Relaxed structures from a DFT study of one Xe atom in amorphous SiO2

They can include metastable forms, forms that only their symmetry keeps from distorting, and reference structures, such as a clean host or a free molecule. Many lattices were held, and may come from another functional. Learned potentials proposed many of the starting structures, and made any amorphous part.

A cell of the film with one added Xe (72 O, 36 Si and 1 Xe atoms), relaxed in r2SCAN+rVV10:
109
Lattice="11.5768 0.2785 -0.1733 0.2785 11.6497 -0.3982 -0.1733 -0.3982 12.0152" pbc="T T T"
O 3.804 11.718 -0.437
O 2.84 7.272 -0.076
O 5.144 8.74 -0.076
Si 1.228 7.001 0.002
Si 5.307 3.128 0.094
O 0.294 8.337 0.111
Si 11.168 0.369 0.191
Si 0.311 3.068 0.564
Si 3.821 8.292 0.746
O 11.493 1.831 0.777
O 4.28 4.17 0.82
O 2.904 9.643 0.806
O 10.831 10.902 0.783
O 9.378 8.585 0.971
Si 10.852 9.305 1.01
O 1.815 3.313 1.092
O 10.866 4.354 1.099
O 5.789 2.055 1.229
O 1.019 6.279 1.417
Si 3.121 3.78 1.901
O 7.099 7.471 2
O 9.386 6.193 2.106
Si 8.703 7.648 2.138
O 4.396 7.671 2.136
Si 10.437 5.04 2.482
O 11.305 9.164 2.566
Si 5.149 1.807 2.722
O 3.715 2.562 2.781
O 2.749 5.005 2.893
Si 1.467 5.995 2.933
Si 5.82 7.874 2.93
O 4.872 0.264 3.145
O 5.977 9.457 3.192
O 9.766 3.901 3.368
O 0.129 5.3 3.532
O 9.038 8.335 3.583
Xe 1.288 0.399 3.73
O 6.178 2.529 3.733
O 1.821 7.337 3.75
Si 10.375 9.197 3.904
Si 5.482 10.806 3.896
O 5.874 7.013 4.304
O 9.899 10.678 4.312
O 9.374 1.662 4.54
O 6.681 11.447 4.747
Si 9.454 3.265 4.787
O 4.323 10.389 4.944
O 11.296 8.519 5.042
Si 6.458 3.289 5.124
O 7.984 3.804 5.204
Si 1.3 7.887 5.188
O 5.483 4.565 5.288
Si 9.553 0.401 5.529
O 2.111 9.212 5.606
Si 5.628 6.144 5.655
O 10.55 3.672 5.932
O 1.566 6.668 6.209
Si 3.279 10.175 6.155
O 6.26 2.202 6.311
O 4.246 6.687 6.298
O 10.909 0.624 6.375
Si 6.725 0.66 6.457
O 8.326 0.45 6.61
O 6.835 6.257 6.741
O 2.454 -0.004 6.928
Si 2.87 6.344 7.094
Si 10.282 3.918 7.532
O 2.862 4.792 7.459
O 9.06 4.942 7.533
O 3.849 9.525 7.539
O 5.908 0.108 7.735
Si 10.892 1.116 7.917
O 3.228 2.315 7.963
Si 7.852 5.89 7.955
O 9.952 2.433 8.132
Si 2.361 0.975 8.197
O 10.624 11.48 8.322
O 11.476 4.539 8.445
O 2.745 7.28 8.41
O 7.13 9.523 8.365
O 0.808 1.297 8.488
O 8.512 7.277 8.474
Si 3.287 3.782 8.636
Si 6.725 11.056 8.681
Si 3.592 8.587 8.846
O 4.738 4.178 9.2
O 7.148 5.075 9.163
O 5.033 8.051 9.33
Si 8.101 8.596 9.289
O 2.936 0.248 9.504
Si 9.534 11.159 9.462
O 7.801 0.152 9.563
O 9.373 9.541 9.666
O 2.222 3.89 9.842
O 5.614 11.146 9.843
Si 0.655 4.208 10.057
Si 5.935 4.7 10.149
O 2.82 9.285 10.089
O 7.282 8.133 10.618
Si 4.026 0.341 10.675
Si 5.745 7.641 10.72
O 0.556 5.652 10.811
O 4.363 1.88 10.965
O 0.06 3.018 10.994
O 5.579 6.053 10.954
O 9.813 0.239 11.161
O 6.256 3.58 11.296
O 1.049 10.735 11.337
Si 2.532 10.131 11.458

A cell of the film with one added Xe (72 O, 36 Si and 1 Xe atoms), relaxed in r2SCAN+rVV10:
109
Lattice="11.5768 0.2785 -0.1733 0.2785 11.6497 -0.3982 -0.1733 -0.3982 12.0152" pbc="T T T"
O 3.855 11.7 -0.44
O 2.884 7.25 -0.105
O 5.16 8.759 -0.084
Si 1.275 6.976 -0.02
Si 5.233 3.174 0.114
O 0.366 8.328 0.063
Si 11.221 0.363 0.212
Si 0.287 3.062 0.57
Si 3.841 8.282 0.73
O 11.505 1.823 0.84
O 4.22 4.22 0.849
O 2.916 9.629 0.799
O 10.941 10.857 0.792
O 9.492 8.461 0.936
Xe 7.724 11.196 0.855
Si 10.933 9.253 0.992
O 1.78 3.352 1.092
O 10.849 4.388 1.062
O 5.681 2.115 1.267
O 1.054 6.308 1.419
Si 3.068 3.806 1.93
O 7.105 7.532 1.974
Si 8.716 7.623 2.119
O 4.41 7.656 2.119
O 9.29 6.12 2.162
Si 10.422 5.025 2.471
O 11.359 9.119 2.557
Si 5.051 1.818 2.755
O 3.618 2.57 2.814
O 2.709 5.012 2.943
Si 1.449 6.026 2.948
Si 5.824 7.884 2.925
O 4.754 0.276 3.173
O 5.928 9.463 3.223
O 9.871 3.809 3.335
O 0.083 5.359 3.513
O 9.052 8.352 3.541
O 6.1 2.51 3.764
O 1.826 7.347 3.783
Si 10.401 9.185 3.874
Si 5.424 10.82 3.908
O 9.968 10.685 4.249
O 5.891 6.995 4.285
O 9.342 1.652 4.567
O 6.627 11.483 4.736
Si 9.462 3.256 4.764
O 4.27 10.392 4.949
O 11.27 8.494 5.043
Si 6.477 3.299 5.112
O 7.99 3.859 5.078
Si 1.279 7.89 5.213
O 5.486 4.559 5.311
Si 9.577 0.372 5.517
Si 5.626 6.144 5.647
O 2.052 9.237 5.623
O 10.529 3.674 5.93
O 1.552 6.683 6.244
Si 3.236 10.185 6.162
O 6.398 2.226 6.326
O 4.233 6.687 6.272
O 10.931 0.618 6.361
Si 6.761 0.654 6.446
O 8.346 0.34 6.59
O 6.819 6.271 6.749
O 2.418 0.008 6.926
Si 2.873 6.34 7.095
O 2.853 4.785 7.447
Si 10.252 3.904 7.529
O 9.018 4.916 7.528
O 3.822 9.528 7.534
O 5.945 0.133 7.737
Si 10.9 1.111 7.905
O 3.246 2.307 7.947
Si 7.836 5.894 7.959
O 9.931 2.409 8.11
Si 2.357 0.984 8.198
O 10.654 11.474 8.321
O 2.782 7.259 8.426
O 7.152 9.548 8.381
O 0.805 1.325 8.486
O 11.436 4.523 8.457
O 8.516 7.279 8.46
Si 3.28 3.774 8.622
Si 6.762 11.088 8.686
Si 3.603 8.588 8.843
O 4.721 4.192 9.196
O 7.132 5.092 9.178
O 5.059 8.087 9.319
Si 8.119 8.599 9.285
O 2.933 0.255 9.505
Si 9.573 11.154 9.472
O 7.846 0.164 9.578
O 9.398 9.535 9.667
O 2.202 3.844 9.817
O 5.638 11.213 9.831
Si 0.64 4.163 10.055
O 2.829 9.278 10.087
Si 5.91 4.716 10.153
O 7.302 8.117 10.61
Si 4.03 0.366 10.671
Si 5.756 7.656 10.71
O 0.577 5.603 10.822
O 5.553 6.074 10.947
O 4.306 1.916 10.981
O 0.043 2.968 10.989
O 9.869 0.221 11.174
O 6.2 3.605 11.318
O 1.106 10.78 11.331
Si 2.568 10.128 11.456

A cell of the film with one added Xe (72 O, 36 Si and 1 Xe atoms), relaxed in r2SCAN+rVV10:
109
Lattice="11.5768 0.2785 -0.1733 0.2785 11.6497 -0.3982 -0.1733 -0.3982 12.0152" pbc="T T T"
O 2.836 7.317 -0.063
O 5.137 8.789 -0.055
O 3.514 0.113 -0.019
Si 1.225 7.043 0.018
Si 5.297 3.173 0.115
O 0.289 8.377 0.122
Si 11.153 0.413 0.218
Si 0.301 3.11 0.581
O 11.474 1.877 0.805
O 4.272 4.215 0.844
Si 3.813 8.338 0.764
O 2.892 9.687 0.824
O 10.819 10.936 0.803
O 9.378 8.603 0.988
Si 10.846 9.338 1.026
O 1.808 3.35 1.103
O 10.87 4.416 1.108
O 5.779 2.099 1.25
O 1.021 6.332 1.439
Si 3.109 3.819 1.919
O 7.089 7.514 2.02
O 9.359 6.214 2.148
O 4.387 7.718 2.155
Si 8.694 7.679 2.161
Si 10.436 5.076 2.502
O 11.302 9.197 2.581
Si 5.136 1.846 2.741
O 3.7 2.597 2.797
O 2.735 5.04 2.915
Si 1.461 6.041 2.955
Si 5.811 7.918 2.951
O 4.86 0.301 3.159
O 5.972 9.499 3.221
O 9.805 3.903 3.374
O 0.118 5.355 3.552
O 9.032 8.376 3.6
Xe 1.276 0.433 3.748
O 6.158 2.566 3.76
O 1.823 7.379 3.776
Si 10.371 9.235 3.918
Si 5.472 10.851 3.917
O 5.861 7.05 4.322
O 9.904 10.719 4.322
O 9.349 1.7 4.583
Si 9.453 3.305 4.801
O 6.665 11.504 4.767
O 4.31 10.434 4.963
Si 6.464 3.338 5.138
O 11.289 8.557 5.059
O 7.984 3.876 5.178
Si 1.293 7.929 5.211
O 5.478 4.604 5.316
Si 9.547 0.43 5.558
O 2.098 9.258 5.627
Si 5.618 6.185 5.676
O 10.541 3.718 5.95
O 1.557 6.713 6.235
Si 3.268 10.22 6.175
O 6.306 2.257 6.337
O 4.235 6.727 6.32
O 10.905 0.659 6.4
Si 6.728 0.703 6.481
O 8.323 0.452 6.641
O 6.824 6.305 6.763
O 2.443 0.041 6.948
Si 2.861 6.387 7.118
Si 10.27 3.963 7.55
O 2.849 4.834 7.481
O 9.045 4.984 7.549
O 3.838 9.569 7.558
O 5.899 0.162 7.757
Si 10.885 1.162 7.939
O 3.227 2.357 7.979
Si 7.841 5.937 7.975
O 9.939 2.476 8.146
Si 2.354 1.022 8.216
O 2.739 7.322 8.435
O 7.122 9.572 8.383
O 10.622 11.531 8.355
O 0.801 1.351 8.503
O 11.46 4.583 8.466
O 8.502 7.323 8.494
Si 3.278 3.824 8.655
Si 6.715 11.105 8.701
Si 3.582 8.633 8.867
O 4.727 4.226 9.221
O 7.138 5.123 9.185
Si 8.091 8.644 9.306
O 5.023 8.101 9.352
O 2.924 0.295 9.525
Si 9.524 11.207 9.487
O 7.791 0.2 9.586
O 9.364 9.588 9.684
O 2.211 3.923 9.859
O 5.603 11.193 9.862
Si 0.645 4.243 10.076
O 2.805 9.332 10.108
Si 5.924 4.748 10.17
O 7.273 8.182 10.637
Si 4.015 0.386 10.695
Si 5.736 7.69 10.741
O 0.552 5.686 10.835
O 4.353 1.925 10.987
O 0.048 3.05 11.009
O 5.57 6.102 10.975
O 9.796 0.284 11.191
O 6.244 3.626 11.316
O 1.036 10.784 11.361
Si 2.519 10.177 11.478

A cell of the film with one added Xe (72 O, 36 Si and 1 Xe atoms), relaxed in r2SCAN+rVV10:
109
Lattice="11.5768 0.2785 -0.1733 0.2785 11.6497 -0.3982 -0.1733 -0.3982 12.0152" pbc="T T T"
O 3.957 11.677 -0.452
Si 1.299 7.007 -0.068
O 2.908 7.301 -0.105
O 0.36 8.343 -0.089
O 5.171 8.86 -0.031
Si 11.169 0.388 0.117
Si 5.302 3.058 0.124
O 10.712 10.859 0.538
Si 0.172 3.044 0.638
O 4.144 4.018 0.748
O 11.286 1.82 0.846
Si 3.867 8.31 0.77
O 9.451 8.476 0.817
Si 10.881 9.276 0.787
O 2.931 9.65 0.857
O 1.686 3.221 1.156
O 10.811 4.411 1.164
O 5.779 2.037 1.298
O 1.068 6.342 1.374
Si 3.036 3.676 1.887
O 7.168 7.5 2.049
O 4.463 7.627 2.125
Si 8.772 7.717 2.106
O 9.422 6.26 2.257
O 11.459 9.221 2.305
Si 10.495 5.117 2.566
Si 5.085 1.761 2.758
O 3.619 2.457 2.773
O 2.778 4.968 2.827
Si 1.562 6.035 2.872
Si 5.861 7.822 2.971
O 4.862 0.201 3.135
O 5.987 9.397 3.267
O 9.18 8.61 3.408
O 9.917 3.978 3.5
O 0.231 5.392 3.525
O 1.998 7.365 3.669
Si 10.579 9.402 3.654
O 6.043 2.508 3.811
Si 5.586 10.805 3.9
O 10.144 10.9 4.005
O 5.89 6.918 4.334
O 9.297 1.756 4.553
O 6.856 11.491 4.601
Si 9.401 3.34 4.846
O 11.554 8.844 4.806
O 7.911 3.921 5.088
Si 1.479 7.987 5.076
O 4.53 10.504 5.07
Si 6.437 3.269 5.166
Si 9.671 0.46 5.424
O 5.415 4.496 5.423
O 2.379 9.222 5.536
Si 5.598 6.09 5.717
Xe 9.771 6.765 5.822
O 10.399 3.626 6.099
O 1.575 6.77 6.142
Si 3.432 10.228 6.202
O 11.027 0.697 6.27
O 6.473 2.15 6.344
O 4.215 6.671 6.323
Si 6.894 0.584 6.387
O 8.483 0.294 6.537
O 2.513 0.019 6.928
O 6.76 6.197 6.855
Si 2.817 6.399 7.106
O 6.051 -0.049 7.614
O 2.743 4.867 7.564
O 3.933 9.573 7.608
Si 10.1 3.738 7.699
O 8.725 4.542 7.806
Si 10.962 0.976 7.867
O 3.222 2.36 7.956
Si 7.727 5.763 8.091
O 10.708 11.23 8.107
Si 2.408 0.983 8.209
O 9.956 2.207 8.228
O 7.213 9.358 8.321
O 2.694 7.375 8.392
O 0.839 1.196 8.527
O 11.253 4.492 8.557
O 8.529 7.076 8.622
Si 6.824 10.909 8.582
Si 3.174 3.802 8.695
Si 3.6 8.618 8.886
O 6.909 5.165 9.324
Si 8.149 8.472 9.322
Si 9.653 11.013 9.317
O 4.534 4.253 9.421
O 5.006 8.007 9.391
O 7.908 -0.003 9.456
O 3.029 0.257 9.494
O 9.446 9.415 9.65
O 5.699 11.029 9.732
O 2.049 3.702 9.836
Si 0.527 4.135 10.109
O 2.816 9.317 10.125
Si 5.76 4.764 10.34
Si 4.159 0.261 10.627
O 7.282 8.122 10.657
O 0.601 5.606 10.8
Si 5.735 7.674 10.794
O 10.022 0.236 10.889
O 4.576 1.776 10.912
O 11.483 3.268 10.9
O 5.477 6.12 11.17
O 6.205 3.642 11.433
Si 2.609 10.159 11.515
O 1.171 10.867 11.473

A cell of the film with one added Xe (72 O, 36 Si and 1 Xe atoms), relaxed in r2SCAN+rVV10:
109
Lattice="11.4081 0.2231 0.1478 0.2229 12.0445 -0.0939 0.1478 -0.094 12.0392" pbc="T T T"
O 3.104 10.276 0.047
Si 1.731 9.423 0.171
O 10.635 7.318 0.348
Si 6.2 0.26 0.414
O 2.14 7.939 0.624
O 7.347 11.039 0.595
O 3.01 0.773 0.687
O 9.531 9.757 0.659
O 8.155 3.911 0.813
Si 7.922 9.562 0.785
Si 1.918 6.44 1.169
O 0.701 9.969 1.292
O 10.755 1.44 1.443
O 5.445 0.718 1.761
Si 10.54 7.044 1.941
Si 10.58 9.937 1.903
Si 3.852 0.816 2.071
Si 8.198 4.837 2.141
O 0.594 6.199 2.099
O 3.092 5.959 2.15
O 9.326 6.01 2.187
O 6.723 5.503 2.277
O 7.658 9.025 2.291
O 10.453 8.495 2.685
Si 10.129 0.844 2.833
O 10.232 11.26 2.77
O 3.753 11.53 2.859
O 8.582 1.358 3.005
O 3.739 2.118 3.033
O 5.682 7.7 3.333
O 8.497 3.895 3.417
Si 6.006 6.126 3.584
Si 6.723 8.917 3.605
Si 3.114 5.855 3.758
O 5.989 10.33 3.773
Si 7.864 2.499 3.927
O 6.245 2.65 3.893
O 11.111 1.378 4.015
O 4.644 5.422 4.053
Si 4.71 11.22 4.145
Si 4.766 2.135 4.329
O 2.704 7.32 4.343
O 2.217 4.705 4.465
O 4.965 0.604 4.84
O 7.034 5.953 4.816
O 7.514 8.519 4.981
O 3.826 10.429 5.21
Si 0.397 1.178 5.344
O 0.293 7.211 5.348
O 8.276 2.173 5.443
O 1.552 11.914 5.419
O 3.987 2.973 5.467
O 1.334 2.495 5.571
Si 1.8 7.752 5.615
Si 2.502 3.624 5.654
Si 7.628 7.096 5.786
O 1.653 9.331 5.893
O 9.175 6.717 6
Si 2.461 10.715 6.009
O 10.03 3.861 6.523
O 10.557 1.347 6.559
Si 9.314 2.402 6.635
Si 10.587 7.156 6.617
O 2.456 7.09 6.928
O 2.536 4.436 7.074
O 6.786 7.052 7.172
O 10.32 8.519 7.459
O 2.951 11.114 7.5
O 11.183 5.956 7.557
Si 2.923 5.84 7.825
Si 10.535 4.528 7.919
O 8.425 2.444 8.009
O 4.516 5.969 8.063
O 6.704 4.58 8.18
Si 6.1 6.088 8.295
O 1.92 1.456 8.496
O 11.441 3.44 8.692
Si 2.312 11.925 8.725
Si 7.946 3.778 8.838
O 9.21 4.803 8.813
Si 9.887 8.693 8.997
O 0.842 11.324 8.962
O 2.182 6.013 9.26
O 8.333 8.352 9.261
Si 1.13 2.476 9.473
O 10.179 10.159 9.558
O 6.414 6.718 9.785
O 10.781 7.651 9.838
O 2.119 3.599 10.055
O 3.198 11.816 10.053
O 7.551 3.403 10.341
Si 11.478 10.764 10.28
Si 1.599 5.074 10.432
Si 7.688 7.462 10.46
O 11.366 5.314 10.68
O 0.637 1.701 10.819
O 1.077 9.446 10.795
O 8.786 6.355 10.971
Si 10.396 6.581 10.966
O 9.586 2.152 11.33
O 5.41 11.703 11.333
O 10.971 11.789 11.41
Si 3.802 11.594 11.506
Si 8.127 2.716 11.676
O 7.42 8.441 11.736
Si 10.839 1.31 11.857
O 2.112 5.433 11.897
O 7.21 1.43 11.985
Xe 4.821 3.802 12.043

A cell of the film with one added Xe (72 O, 36 Si and 1 Xe atoms), relaxed in r2SCAN+rVV10:
109
Lattice="11.4081 0.2231 0.1478 0.2229 12.0445 -0.0939 0.1478 -0.094 12.0392" pbc="T T T"
O 3.094 10.18 0.112
Si 1.742 9.292 0.225
Si 6.118 0.204 0.433
O 10.634 7.273 0.385
O 7.449 11.101 0.453
O 2.178 7.804 0.631
O 2.975 0.695 0.741
Si 7.94 9.594 0.745
O 9.557 9.712 0.699
O 8.196 3.826 0.821
Si 1.962 6.313 1.206
O 0.723 9.811 1.366
O 10.687 1.4 1.495
O 5.374 0.426 1.846
Si 10.549 6.956 1.97
Si 10.589 9.841 1.959
Si 3.795 0.704 2.136
O 0.608 6.106 2.104
Si 8.214 4.735 2.162
O 3.122 5.87 2.218
O 9.335 5.915 2.209
O 6.72 5.364 2.29
O 7.598 9.106 2.253
O 10.42 8.396 2.732
O 10.267 11.176 2.818
Si 10.117 0.762 2.892
O 3.771 2.062 3.023
O 3.597 11.492 2.986
O 8.56 1.236 3.09
O 5.716 7.612 3.259
O 8.518 3.788 3.434
Si 6.033 6.051 3.582
Si 6.681 8.882 3.566
Si 3.145 5.796 3.824
O 5.868 10.24 3.766
O 6.245 2.578 3.911
Si 7.859 2.414 3.974
O 11.103 1.304 4.068
O 4.679 5.379 4.127
Si 4.639 11.159 4.203
Si 4.766 2.068 4.341
O 2.733 7.263 4.407
O 2.235 4.654 4.525
O 7.091 5.927 4.797
O 4.954 0.537 4.856
O 7.474 8.502 4.949
O 3.814 10.384 5.321
Si 0.38 1.121 5.402
O 0.293 7.168 5.354
O 8.241 2.12 5.505
O 3.985 2.897 5.483
O 1.516 11.848 5.514
O 1.33 2.433 5.606
Si 2.506 3.553 5.698
Si 1.801 7.684 5.664
Si 7.607 7.096 5.782
O 9.156 6.771 6.05
O 1.649 9.259 5.959
Si 2.434 10.652 6.096
O 9.978 3.84 6.548
O 10.536 1.325 6.612
Si 10.592 7.155 6.638
Si 9.287 2.37 6.685
O 2.41 6.999 6.988
O 2.552 4.348 7.125
O 6.731 7.028 7.149
O 10.402 8.517 7.507
O 11.158 5.932 7.563
O 2.918 11.042 7.59
Xe 6.788 11.197 7.817
Si 10.504 4.515 7.932
Si 2.913 5.757 7.879
O 8.415 2.419 8.07
O 4.504 5.927 8.1
O 6.71 4.563 8.192
Si 6.09 6.066 8.304
O 1.791 1.357 8.552
O 11.435 3.446 8.692
Si 2.23 11.839 8.793
Si 7.929 3.758 8.886
O 9.204 4.775 8.867
Si 9.92 8.611 9.038
O 0.779 11.186 9.006
O 8.367 8.228 9.223
O 2.186 5.888 9.324
Si 1.038 2.419 9.511
O 10.143 10.045 9.708
O 6.419 6.688 9.796
O 10.804 7.539 9.855
O 2.099 3.46 10.121
O 3.083 11.762 10.143
O 7.507 3.386 10.385
Si 11.478 10.64 10.373
Si 1.629 4.95 10.512
Si 7.707 7.414 10.466
O 0.407 1.72 10.834
O 11.393 5.234 10.794
O 1.09 9.315 10.849
O 8.788 6.31 11.022
Si 10.408 6.506 11.014
O 9.32 1.786 11.409
O 5.35 11.607 11.351
O 11.074 11.672 11.53
Si 3.747 11.508 11.562
Si 7.996 2.634 11.722
O 7.454 8.457 11.698
Si 10.723 1.201 11.914
O 2.219 5.267 11.961
O 6.855 1.556 12.09

A cell of the film with one added Xe (72 O, 36 Si and 1 Xe atoms), relaxed in r2SCAN+rVV10:
109
Lattice="11.881 -0.0598 -0.2969 -0.0683 11.3876 -0.4657 -0.3172 -0.477 11.2424" pbc="T T T"
Si 10.953 4.761 -0.065
Si 7.295 6.013 -0.098
O 8.508 9.526 -0.111
O 5.23 3.458 -0.029
Si 0.875 2.733 0.144
O 2.03 3.836 0.591
O 8.281 7.075 0.587
O 8.614 0.731 0.796
O 9.836 4.189 0.965
O 11.397 10.737 1.03
O 6.756 5.117 1.122
Si 8.868 8.487 1.063
O 0.164 5.509 1.218
O 2.032 0.148 1.35
O 10.457 8.313 1.335
Si 5.957 3.737 1.379
O 0.247 2.051 1.49
Si 1.687 5.104 1.578
O 2.561 6.472 1.552
O 1.17 8.728 1.623
O 6.819 2.426 1.803
Si 11.636 9.306 1.782
Si 0.646 0.608 2.078
Si 7.972 1.325 2.14
Si 9.766 3.681 2.52
Si 2.176 7.784 2.462
O 8.296 9.019 2.469
O 4.944 4.105 2.587
O 9.206 2.174 2.764
O 3.471 8.617 2.934
O 7.423 0.081 3.057
O 1.734 4.594 3.097
O 8.704 4.723 3.149
O 11.161 3.705 3.336
O 5.91 9.112 3.322
Si 7.294 9.973 3.29
Xe 4.317 0.771 3.436
O 0.776 0.751 3.673
O 4.74 6.54 3.671
O -0.159 9.73 3.683
O 1.372 7.383 3.809
Si 4.721 8.162 3.868
Si 5.023 4.966 3.96
Si 0.674 4.235 4.263
Si 0.377 11.086 4.401
Si 8.087 4.796 4.624
O 6.504 5.009 4.596
O 7.734 10.111 4.828
O 4.03 4.196 4.983
O 1.512 3.159 5.122
O 0.402 5.503 5.24
Si 1.194 6.905 5.333
O 1.759 11.003 5.268
O 8.32 3.399 5.373
O 8.899 5.958 5.395
O 4.56 8.387 5.483
O 11.198 0.197 5.593
Si 2.956 3.358 5.853
O 2.655 6.677 6.003
O 3.394 1.836 6.248
O 0.347 7.95 6.23
Si 7.817 10.91 6.216
O 8.342 1.026 6.363
Si 8.84 2.522 6.596
O 10.466 2.546 6.57
Si 3.777 7.62 6.692
Si 2.349 0.73 6.813
Si 11.361 1.236 6.849
Si 9.358 6.107 6.929
O 6.376 10.981 6.957
O 2.731 4.192 7.205
O 9.883 7.607 7.154
O 8.907 10.197 7.169
O 1.056 1.565 7.355
O 10.603 5.135 7.374
Si 11.45 8.005 7.35
O 2.913 8.661 7.581
O 4.804 6.839 7.682
O 8.073 5.757 7.838
O 11.417 9.527 7.869
O 3.038 -0.065 8.017
O 8.187 3.098 7.97
Si 10.172 10.543 8.117
O 10.767 0.624 8.214
O 5.857 4.497 8.329
Si 3.211 9.986 8.42
Si 7.478 4.424 8.545
Si 11.559 5.442 8.666
O 0.202 7.036 8.745
Si 2.547 4.178 8.795
O 4.769 10.027 8.829
Si 4.992 5.774 8.904
Si 5.961 -0.243 8.96
O 0.988 4.544 9.119
O 5.385 1.26 9.233
O 3.102 2.748 9.343
O 3.515 5.331 9.402
O 7.131 10.797 9.438
O 2.249 10.041 9.724
O 9.729 10.547 9.661
O 10.53 5.345 9.948
O 7.77 4.529 10.135
Si 4.25 1.952 10.173
O 5.831 6.28 10.221
O 11.214 2.965 10.406
O 1.126 1.057 10.474
Si 8.326 10.502 10.458
Si 2.198 -0.013 11.088
O 3.618 0.75 11.064

A cell of the film with one added Xe (72 O, 36 Si and 1 Xe atoms), relaxed in r2SCAN+rVV10:
109
Lattice="11.881 -0.0598 -0.2969 -0.0683 11.3876 -0.4657 -0.3172 -0.477 11.2424" pbc="T T T"
O 8.571 9.493 -0.271
O 5.266 3.529 -0.146
Si 10.978 4.712 -0.1
Si 7.298 5.977 -0.098
Si 0.967 2.729 0.176
Xe 5.113 9.4 0.395
O 2.086 3.885 0.578
O 8.249 7.091 0.557
O 8.513 0.633 0.876
O 9.856 4.164 0.937
Si 8.834 8.523 0.987
O 11.52 10.755 0.988
O 6.803 5.079 1.144
O 0.18 5.535 1.141
Si 5.908 3.744 1.318
O 10.417 8.373 1.317
O 2.215 0.163 1.401
O 0.397 2.051 1.545
Si 1.693 5.139 1.563
O 2.576 6.501 1.602
O 1.172 8.718 1.669
O 6.678 2.387 1.764
Si 11.631 9.322 1.763
Si 0.795 0.591 2.092
Si 7.847 1.329 2.161
O 8.18 9.127 2.329
Si 9.745 3.689 2.499
O 4.852 4.15 2.479
Si 2.166 7.788 2.535
O 9.069 2.231 2.741
O 7.252 0.157 3.144
O 1.681 4.62 3.077
O 8.793 4.824 3.143
O 3.448 8.608 3.067
O 11.144 3.632 3.309
Si 7.268 10.021 3.31
O 11.651 9.674 3.37
O 5.906 9.156 3.521
O 0.881 0.698 3.69
O 4.812 6.545 3.704
Si 5.021 4.943 3.89
O 1.331 7.376 3.856
Si 4.721 8.155 3.969
Si 0.638 4.217 4.239
Si 0.383 11.046 4.395
O 6.516 4.843 4.48
Si 8.11 4.848 4.592
O 7.909 10.143 4.784
O 4.017 4.172 4.894
O 1.5 3.141 5.067
O 0.342 5.47 5.232
O 1.759 10.879 5.257
O 8.495 3.51 5.385
O 8.748 6.1 5.393
Si 1.131 6.873 5.369
O 11.233 0.219 5.58
O 4.522 8.328 5.575
Si 2.972 3.285 5.744
O 3.425 1.731 6.002
O 2.582 6.629 6.065
Si 7.945 10.97 6.161
O 8.459 1.089 6.293
O 0.275 7.92 6.258
Si 8.951 2.579 6.59
O 10.577 2.571 6.622
Si 2.41 0.666 6.699
Si 11.459 1.243 6.839
Si 3.72 7.555 6.756
Si 9.271 6.162 6.919
O 2.808 4.064 7.137
O 9.826 7.64 7.215
O 9.002 10.279 7.165
O 6.555 -0.338 7.334
O 1.164 1.554 7.269
O 10.522 5.161 7.285
Si 11.409 7.986 7.397
O 2.881 8.62 7.639
O 4.763 6.765 7.714
O 3.103 -0.081 7.926
O 8.018 5.764 7.851
O 8.237 3.105 7.956
O 11.426 9.487 7.972
O 10.937 0.622 8.225
Si 10.243 10.59 8.155
O 5.853 4.422 8.323
Si 3.258 9.993 8.364
Si 7.477 4.4 8.543
Si 11.516 5.367 8.574
Si 2.52 4.088 8.709
O 0.168 6.967 8.74
O 4.842 10.031 8.654
Si 6.018 -0.206 8.854
Si 4.957 5.674 8.908
O 0.942 4.45 8.953
O 5.412 1.285 9.134
O 3.082 2.678 9.298
O 3.462 5.241 9.362
O 7.151 10.86 9.39
O 2.348 10.094 9.701
O 9.739 10.7 9.679
O 10.505 5.222 9.862
Si 4.297 1.966 10.103
O 7.774 4.499 10.132
O 5.787 6.17 10.23
O 11.274 2.9 10.434
Si 8.319 10.531 10.43
O 1.228 1.05 10.524
Si 2.33 0.003 11.117
O 3.745 0.775 11.061
